Relaxed structures: P21/c SrNb2O6(010) on F-43m ZnSe(110)

1 cell of SrNb2O6(010) on 4 of ZnSe(110), with [100] along [1-10]; the film is strained by +3.9% and +2.5% in the plane and −2.9% along its normal. The learned potential PET-MAD placed the film on the substrate, for up to three pairs of terminations. DFT then relaxed up to 6 Å on each side of the interface, with the rest of the substrate held and the rest of the film rigid, and the same atoms of each slab alone.

The interface (28 Nb, 84 O, 40 Se, 14 Sr and 40 Zn atoms), relaxed in r2SCAN+rVV10:
206
Lattice="7.9828 0 0 0 11.2894 0 0 0 51.84" pbc="T T F"
Se 3.988 4.357 6.625
Se 7.98 4.357 6.625
Se 3.988 10.001 6.625
Se 7.98 10.001 6.625
Zn 1.991 3.236 7.258
Zn 5.983 3.236 7.258
Zn 1.991 8.88 7.258
Zn 5.983 8.88 7.258
Zn 0.001 5.633 8.694
Zn 3.992 5.633 8.694
Zn 0.001 11.277 8.694
Zn 3.992 11.277 8.694
Se 1.995 1.408 8.795
Se 5.987 1.408 8.795
Se 1.995 7.052 8.795
Se 5.987 7.052 8.795
Zn 1.997 2.833 10.794
Zn 5.989 2.833 10.794
Se 0.001 4.252 10.75
Se 3.992 4.252 10.75
Zn 1.997 8.478 10.794
Zn 5.989 8.478 10.794
Se 0.001 9.897 10.75
Se 3.992 9.897 10.75
Zn 0 0 12.763
Zn 3.991 0 12.763
Se 1.996 1.411 12.763
Se 5.987 1.411 12.763
Zn 0 5.645 12.763
Zn 3.991 5.645 12.763
Se 1.996 7.056 12.763
Se 5.987 7.056 12.763
Zn 1.996 2.822 14.759
Zn 5.987 2.822 14.759
Se 0 4.234 14.759
Se 3.991 4.234 14.759
Zn 1.996 8.467 14.759
Zn 5.987 8.467 14.759
Se 0 9.878 14.759
Se 3.991 9.878 14.759
Zn 0 0 16.755
Zn 3.991 0 16.755
Se 1.996 1.411 16.755
Se 5.987 1.411 16.755
Zn 0 5.645 16.755
Zn 3.991 5.645 16.755
Se 1.996 7.056 16.755
Se 5.987 7.056 16.755
Zn 1.996 2.822 18.75
Zn 5.987 2.822 18.75
Se 0 4.234 18.75
Se 3.991 4.234 18.75
Zn 1.996 8.467 18.75
Zn 5.987 8.467 18.75
Se 0 9.878 18.75
Se 3.991 9.878 18.75
Se 1.998 1.336 20.687
Se 5.989 1.346 20.712
Zn 3.99 5.732 20.662
Zn 7.981 5.732 20.662
Se 1.994 7.139 20.815
Se 5.986 7.138 20.794
Zn 0.002 11.216 20.814
Zn 3.994 11.216 20.814
Se 0.001 4.198 22.537
Se 3.989 4.2 22.538
Zn 1.994 2.774 22.636
Zn 5.984 2.767 22.691
Zn 5.991 8.53 22.847
Zn 1.997 8.493 22.907
Se 0.008 9.908 22.938
Se 3.986 9.904 22.934
Zn 0.055 5.868 24.166
Zn 3.973 5.872 24.167
Zn 3.972 0.402 24.691
Zn 7.974 0.414 24.694
Se 1.985 1.723 24.717
Se 5.97 1.719 24.783
Se 6.009 6.962 24.843
Se 2.014 6.972 25.01
O 3.829 11.154 26.65
O 0.058 11.163 26.663
O 3.74 3.046 27.233
O 0.243 3.06 27.201
O 5.887 9.37 27.25
Nb 7.649 9.565 27.745
Nb 3.789 9.551 27.79
Sr 5.941 6.044 27.861
O 1.926 9.392 27.898
O 5.924 1.278 28.023
Nb 0.101 1.48 27.969
Nb 4.065 1.464 27.952
Sr 1.956 4.729 27.973
O 1.899 1.149 28.463
O 4.159 7.714 28.473
O 7.696 7.713 28.494
O 4.087 10.623 29.209
O 7.611 10.591 29.221
O 4.141 5.095 29.269
O 7.727 5.103 29.265
O 7.644 2.17 29.825
O 1.959 6.773 29.838
O 4.165 2.129 29.866
Nb 0.203 6.991 30.293
O 1.947 3.826 30.378
Nb 4.028 7.019 30.359
Sr 1.883 10.637 30.388
O 5.889 6.99 30.558
Sr 5.898 0.345 30.692
Nb 3.775 3.807 30.676
Nb 7.685 3.831 30.739
O 5.911 3.947 31.215
O 0.313 8.59 31.311
O 3.564 8.622 31.265
O 0.131 5.664 31.732
O 3.713 5.672 31.733
O 0.148 0.042 32.027
O 3.668 0.047 32.032
O 0.305 2.98 32.482
O 3.565 3.001 32.53
O 5.904 9.635 32.519
Nb 7.654 9.472 33.044
O 5.881 1.353 33.09
Sr 5.911 5.92 33.084
Nb 3.766 9.456 33.109
Nb 4.057 1.366 33.391
Sr 1.913 4.899 33.414
O 1.942 9.466 33.41
Nb 0.17 1.344 33.453
O 1.918 1.183 33.984
O 4.258 7.816 33.965
O 7.52 7.836 34.013
O 4.156 10.771 34.468
O 7.675 10.778 34.47
O 4.155 5.127 34.742
O 7.677 5.135 34.742
O 4.261 2.172 35.244
O 7.515 2.196 35.193
O 1.918 6.831 35.225
O 1.942 3.817 35.801
Nb 0.17 6.988 35.757
Nb 4.055 7.01 35.819
Sr 1.913 10.546 35.798
Sr 5.91 0.275 36.125
Nb 3.767 3.81 36.101
O 5.88 6.996 36.121
Nb 7.653 3.828 36.167
O 5.905 3.997 36.694
O 0.306 8.623 36.73
O 3.562 8.646 36.681
O 0.15 5.685 37.182
O 3.664 5.693 37.178
O 0.148 0.042 37.452
O 3.668 0.047 37.458
O 0.305 2.98 37.907
O 5.904 9.635 37.944
O 3.565 3.001 37.956
O 5.881 1.353 38.515
Sr 5.911 5.92 38.509
Nb 3.766 9.456 38.535
Nb 7.654 9.472 38.469
Nb 4.057 1.366 38.816
Sr 1.913 4.899 38.839
O 1.942 9.466 38.836
Nb 0.17 1.344 38.879
O 1.918 1.183 39.41
O 4.258 7.816 39.39
O 7.52 7.836 39.438
O 4.156 10.771 39.894
O 7.675 10.778 39.895
O 4.101 5.125 40.187
O 7.71 5.141 40.188
O 7.509 2.234 40.615
O 4.261 2.199 40.658
O 1.916 6.866 40.684
Nb 0.141 6.995 41.189
Nb 4.023 7.019 41.238
Sr 1.931 10.42 41.232
Sr 5.946 0.187 41.541
O 1.944 3.844 41.453
O 5.872 6.982 41.493
Nb 3.829 3.797 41.573
Nb 7.619 3.831 41.627
O 5.86 4.077 42.052
O 3.664 8.651 42.119
O 0.196 8.606 42.156
O 0.269 0.256 42.649
O 3.697 0.203 42.67
O 0.099 5.737 42.669
O 3.676 5.763 42.67
O 0.049 3.138 43.47
O 3.735 3.14 43.478
O 5.943 9.643 43.457
Sr 5.883 6.312 43.872
O 5.897 1.409 43.992
Sr 1.885 4.651 43.958
Nb 3.78 9.381 44.048
Nb 7.743 9.374 44.032
O 1.905 9.496 43.987
Nb 4.028 1.231 44.115
Nb 0.177 1.237 44.151
O 1.936 1.577 44.704
O 7.544 7.847 44.909
O 4.16 7.851 44.869
O 4.024 10.95 45.223
O 7.78 10.964 45.201

The strained slab of P21/c SrNb2O6(010) alone (28 Nb, 84 O and 14 Sr atoms), relaxed in r2SCAN+rVV10:
126
Lattice="7.9828 0 0 0 11.2894 0 0 0 32" pbc="T T F"
O 3.818 11.181 6.73
O 0.06 11.171 6.75
O 0.284 2.993 7.066
O 3.672 2.99 7.113
O 5.896 9.271 7.248
Nb 3.802 9.613 7.827
Nb 7.655 9.611 7.787
Nb 0.091 1.462 7.938
Nb 4.053 1.453 7.922
O 1.931 9.415 7.927
O 5.927 1.336 7.977
Sr 5.942 6.153 7.989
Sr 1.943 4.555 8.095
O 1.889 1.189 8.509
O 4.112 7.712 8.5
O 7.759 7.714 8.51
O 4.144 5.086 9.291
O 7.729 5.102 9.291
O 4.109 10.647 9.271
O 7.569 10.593 9.288
O 7.638 2.223 9.812
O 4.175 2.182 9.851
O 1.969 6.76 9.896
Nb 0.211 7.007 10.329
Nb 4.004 7.042 10.388
Sr 1.881 10.679 10.421
O 1.956 3.836 10.458
O 5.889 6.997 10.526
Sr 5.895 0.402 10.73
Nb 3.804 3.816 10.724
Nb 7.687 3.836 10.779
O 5.911 3.954 11.274
O 0.318 8.602 11.35
O 3.567 8.639 11.303
O 0.12 5.684 11.765
O 3.731 5.697 11.768
O 0.152 0.057 12.067
O 3.671 0.062 12.072
O 0.309 2.995 12.522
O 3.568 3.017 12.57
O 5.908 9.65 12.559
O 5.884 1.369 13.13
Sr 5.914 5.935 13.124
Nb 3.769 9.472 13.149
Nb 7.657 9.488 13.084
Nb 4.061 1.382 13.431
Nb 0.173 1.359 13.494
Sr 1.917 4.914 13.454
O 1.946 9.481 13.45
O 1.921 1.199 14.024
O 4.261 7.831 14.005
O 7.524 7.851 14.053
O 4.16 10.787 14.508
O 7.678 10.793 14.51
O 4.159 5.143 14.783
O 7.68 5.15 14.782
O 7.518 2.211 15.233
O 4.265 2.187 15.284
O 1.922 6.846 15.265
O 1.946 3.832 15.841
Nb 0.174 7.003 15.797
Sr 1.917 10.562 15.838
Nb 4.059 7.026 15.86
Nb 3.77 3.826 16.141
Sr 5.914 0.29 16.165
Nb 7.656 3.843 16.207
O 5.884 7.012 16.161
O 5.908 4.012 16.734
O 3.565 8.662 16.721
O 0.309 8.639 16.77
O 0.154 5.7 17.222
O 3.668 5.708 17.218
O 0.152 0.057 17.492
O 3.671 0.062 17.498
O 0.309 2.995 17.947
O 3.568 3.017 17.996
O 5.908 9.65 17.984
Sr 5.914 5.935 18.549
Nb 7.657 9.488 18.509
O 5.884 1.369 18.555
Nb 3.769 9.472 18.575
Nb 0.173 1.359 18.919
Nb 4.061 1.382 18.856
Sr 1.917 4.914 18.879
O 1.946 9.481 18.876
O 1.921 1.199 19.45
O 4.261 7.831 19.43
O 7.524 7.851 19.479
O 4.16 10.787 19.934
O 7.678 10.793 19.936
O 4.105 5.141 20.227
O 7.713 5.157 20.228
O 4.264 2.214 20.698
O 7.512 2.249 20.655
O 1.919 6.881 20.724
Nb 0.144 7.01 21.229
Nb 4.027 7.035 21.279
Sr 1.934 10.435 21.272
O 1.947 3.859 21.493
O 5.875 6.997 21.533
Sr 5.95 0.203 21.581
Nb 3.832 3.813 21.613
Nb 7.622 3.846 21.667
O 5.864 4.092 22.092
O 0.2 8.621 22.196
O 3.668 8.666 22.159
O 3.7 0.218 22.71
O 0.272 0.271 22.689
O 0.102 5.753 22.709
O 3.68 5.779 22.71
O 0.053 3.153 23.51
O 3.738 3.155 23.518
O 5.946 9.658 23.497
Sr 5.887 6.328 23.912
O 5.9 1.424 24.032
Sr 1.889 4.666 23.997
O 1.908 9.512 24.028
Nb 3.784 9.397 24.088
Nb 7.747 9.389 24.072
Nb 4.032 1.246 24.155
Nb 0.18 1.252 24.192
O 1.939 1.593 24.744
O 4.163 7.867 24.909
O 7.547 7.862 24.949
O 7.784 10.979 25.241
O 4.028 10.966 25.263
